Relaxed structures: R-3m As(0001) on P42/mnm IrO2(110)

7 cells of As(0001) on 4 of IrO2(110), with [10-10] along [001]; the film is strained by −3.1% and −4.1% in the plane and +7.7% along its normal. The learned potential PET-MAD placed the film on the substrate, for up to three pairs of terminations. DFT then relaxed up to 6 Å on each side of the interface, with the rest of the substrate held and the rest of the film rigid, and the same atoms of each slab alone.

The interface (As56Ir32O64), relaxed in r2SCAN+rVV10:
152
Lattice="-6.3177 0 0 -3.1588 -12.6435 0 0 0 40.32" pbc="T T F"
O -6.318 -12.625 6.519
O -3.159 -12.625 6.519
O -6.318 -6.303 6.519
O -3.159 -6.303 6.519
O -7.897 -10.668 7.631
O -4.738 -10.668 7.631
O -7.897 -8.263 7.626
O -4.738 -8.263 7.626
O -4.738 -4.347 7.631
O -1.579 -4.347 7.631
O -4.738 -1.941 7.626
O -1.579 -1.941 7.626
Ir -7.897 -12.626 7.666
Ir -4.738 -12.626 7.666
Ir -4.738 -6.304 7.666
Ir -1.579 -6.304 7.666
Ir -6.318 -9.465 7.752
Ir -3.159 -9.465 7.752
Ir -6.318 -3.143 7.752
Ir -3.159 -3.143 7.752
O -6.318 -12.631 8.918
O -3.159 -12.631 8.918
O -6.318 -6.309 8.918
O -3.159 -6.309 8.918
O -6.318 -9.501 9.669
O -3.159 -9.501 9.669
O -6.318 -3.18 9.669
O -3.159 -3.18 9.669
O -7.898 -11.432 10.864
O -4.739 -11.432 10.864
Ir -7.897 -9.485 10.867
Ir -4.739 -9.485 10.867
O -7.897 -7.538 10.855
O -4.738 -7.538 10.855
Ir -6.317 -6.323 10.862
Ir -3.159 -6.323 10.862
O -4.739 -5.111 10.864
O -1.58 -5.111 10.864
Ir -4.739 -3.163 10.867
Ir -1.58 -3.163 10.867
O -4.738 -1.217 10.855
O -1.579 -1.217 10.855
Ir -6.317 -0.001 10.862
Ir -3.158 -0.001 10.862
O -6.318 -9.483 12.087
O -3.159 -9.483 12.087
O -6.318 -3.161 12.087
O -3.159 -3.161 12.087
O -6.318 -6.322 12.83
O -3.159 -6.322 12.83
O -3.159 0 12.83
O 0 0 12.83
O -7.901 -10.706 14.024
O -4.741 -10.706 14.023
Ir -6.321 -9.495 14.019
Ir -3.163 -9.495 14.02
O -7.9 -8.284 14.034
O -4.743 -8.285 14.035
O -4.734 -4.389 14.036
O -1.579 -4.389 14.033
Ir -6.317 -3.18 14.031
Ir -3.155 -3.178 14.022
O -4.737 -1.966 14.04
O -1.578 -1.966 14.036
Ir -7.897 -6.336 14.068
Ir -4.739 -6.337 14.067
Ir -4.74 -0.013 14.053
Ir -1.579 -0.013 14.054
O -3.16 -6.378 15.296
O -6.315 -6.322 15.301
O -6.317 -0.029 15.275
O -3.162 0.001 15.262
O -6.323 -9.483 15.947
O -3.166 -9.531 15.945
O -6.317 -3.231 15.965
O -3.148 -3.222 15.956
Ir -7.902 -9.545 17.128
Ir -4.748 -9.531 17.133
Ir -4.721 -3.198 17.147
O -7.874 -11.478 17.223
O -4.749 -11.476 17.198
Ir -1.584 -3.21 17.159
O -4.733 -1.263 17.202
O -1.562 -1.269 17.177
O -7.901 -7.598 17.252
O -4.693 -7.594 17.26
Ir -6.288 -6.408 17.336
Ir -3.128 -6.33 17.323
O -4.729 -5.141 17.299
O -1.541 -5.146 17.258
Ir -3.146 -0.07 17.277
Ir -6.305 -0.033 17.3
O -3.183 -9.711 18.35
O -6.353 -9.478 18.371
O -3.189 -3.155 18.396
O -6.293 -3.115 18.414
As -2.895 -1.462 19.63
As -9.363 -12.503 19.78
As -6.047 -10.813 19.788
As -6.146 -6.968 19.797
As -2.877 -5.48 19.791
As -2.874 -8.78 19.958
As -6.068 -3.439 20.167
As -8.169 -10.745 21.076
As -5.072 -8.876 21.076
As -1.99 -3.428 21.077
As -4.893 -1.48 21.071
As -4.886 -5.412 21.182
As -4.92 -12.575 21.408
As -8.02 -6.891 21.429
As -6.895 -12.503 24.046
As -3.743 -10.701 24.032
As -6.902 -8.899 24.048
As -3.742 -7.086 24.041
As -6.911 -5.278 24.023
As -0.59 -1.679 24.023
As -3.745 -3.471 24.059
As -8.999 -12.505 25.376
As -5.84 -10.699 25.376
As -2.682 -8.893 25.376
As -5.84 -7.086 25.376
As -2.682 -5.28 25.376
As -5.84 -3.474 25.376
As -2.681 -1.668 25.376
As -4.789 -12.505 27.9
As -7.948 -10.699 27.9
As -4.789 -8.893 27.9
As -7.948 -7.086 27.9
As -4.789 -5.28 27.9
As -1.63 -3.474 27.9
As -4.789 -1.668 27.9
As -6.89 -12.503 29.234
As -3.732 -10.697 29.234
As -6.89 -8.891 29.234
As -3.732 -7.085 29.234
As -6.89 -5.278 29.234
As -3.732 -3.472 29.234
As -0.573 -1.666 29.234
As -8.977 -12.503 32.309
As -5.818 -10.697 32.309
As -2.659 -8.891 32.309
As -5.818 -7.085 32.309
As -2.659 -5.278 32.309
As -5.818 -3.472 32.309
As -2.659 -1.666 32.309
As -4.761 -12.501 33.658
As -7.92 -10.695 33.658
As -4.761 -8.889 33.658
As -7.92 -7.083 33.658
As -4.761 -5.277 33.658
As -1.602 -3.47 33.658
As -4.761 -1.664 33.658

The strained slab of R-3m As(0001) alone (As56), relaxed in r2SCAN+rVV10:
56
Lattice="-6.3177 0 0 -3.1588 -12.6435 0 0 0 28" pbc="T T F"
As -5.99 -10.87 6.977
As -2.832 -9.063 6.978
As -5.991 -7.257 6.978
As -2.831 -5.45 6.977
As -5.991 -3.644 6.978
As -2.831 -1.838 6.977
As -5.99 -0.033 6.977
As -8.091 -10.871 8.327
As -4.933 -9.065 8.327
As -8.091 -7.257 8.328
As -4.933 -5.451 8.326
As -1.773 -3.644 8.327
As -4.932 -1.839 8.328
As -1.773 -0.033 8.329
As -3.866 -10.878 11.407
As -7.025 -9.073 11.408
As -3.866 -7.266 11.407
As -7.025 -5.46 11.408
As -3.866 -3.654 11.407
As -0.707 -1.847 11.408
As -3.866 -0.042 11.408
As -5.967 -10.88 12.742
As -2.808 -9.073 12.742
As -5.967 -7.267 12.742
As -2.808 -5.461 12.742
As -5.967 -3.655 12.742
As -2.808 -1.849 12.742
As -5.967 -0.042 12.742
As -8.075 -10.88 15.265
As -4.916 -9.073 15.265
As -8.075 -7.267 15.265
As -4.916 -5.461 15.265
As -1.758 -3.655 15.265
As -4.916 -1.848 15.265
As -1.758 -0.042 15.265
As -3.859 -10.878 16.599
As -7.018 -9.072 16.599
As -3.859 -7.265 16.599
As -7.018 -5.459 16.599
As -3.859 -3.653 16.599
As -0.7 -1.847 16.599
As -3.859 -0.041 16.599
As -5.945 -10.878 19.674
As -2.786 -9.072 19.674
As -5.945 -7.265 19.674
As -2.786 -5.459 19.674
As -5.945 -3.653 19.674
As -2.786 -1.847 19.674
As -5.945 -0.041 19.674
As -8.047 -10.876 21.023
As -4.888 -9.07 21.023
As -8.047 -7.263 21.023
As -4.888 -5.457 21.023
As -1.729 -3.651 21.023
As -4.888 -1.845 21.023
As -1.729 -0.039 21.023
